Relaxed structures: NaTi2CAs

A uniaxial stress strained NaTi2CAs along [100]. Positive strain is tensile. Indices refer to the conventional cell of the ordered crystal (P4mm). The atoms and the rest of the lattice relaxed, so that the only stress is the imposed one.

NaTi2CAs (P4mm), -1.2% uniaxial strain along [100], relaxed in PBEsol (VASP):
{"group": "Pmm2", "cell": {"a": 3.985, "b": 4.058, "c": 5.867}, "sites": [["As", "1a", 0, 0, 0.6965], ["C", "1d", 0.5, 0.5, 0.3427], ["Na", "1d", 0.5, 0.5, 0.9193], ["Ti", "1b", 0, 0.5, 0.4336], ["Ti", "1c", 0.5, 0, 0.4254]]}

NaTi2CAs (P4mm), -2.4% uniaxial strain along [100], relaxed in PBEsol (VASP):
{"group": "Pmm2", "cell": {"a": 3.937, "b": 4.082, "c": 5.887}, "sites": [["As", "1a", 0, 0, 0.6966], ["C", "1d", 0.5, 0.5, 0.3417], ["Na", "1d", 0.5, 0.5, 0.9201], ["Ti", "1b", 0, 0.5, 0.4378], ["Ti", "1c", 0.5, 0, 0.4214]]}

NaTi2CAs (P4mm), -3.6% uniaxial strain along [100], relaxed in PBEsol (VASP):
{"group": "Pmm2", "cell": {"a": 3.888, "b": 4.108, "c": 5.908}, "sites": [["As", "1a", 0, 0, 0.6965], ["C", "1d", 0.5, 0.5, 0.3406], ["Na", "1d", 0.5, 0.5, 0.9213], ["Ti", "1b", 0, 0.5, 0.4425], ["Ti", "1c", 0.5, 0, 0.4167]]}

NaTi2CAs (P4mm), -3.6% uniaxial strain along [100], other dimensions held, relaxed in PBEsol (VASP):
{"group": "Pmm2", "cell": {"a": 3.888, "b": 4.034, "c": 5.85}, "sites": [["As", "1a", 0, 0, 0.7021], ["C", "1d", 0.5, 0.5, 0.3375], ["Na", "1d", 0.5, 0.5, 0.9191], ["Ti", "1b", 0, 0.5, 0.4384], ["Ti", "1c", 0.5, 0, 0.4204]]}
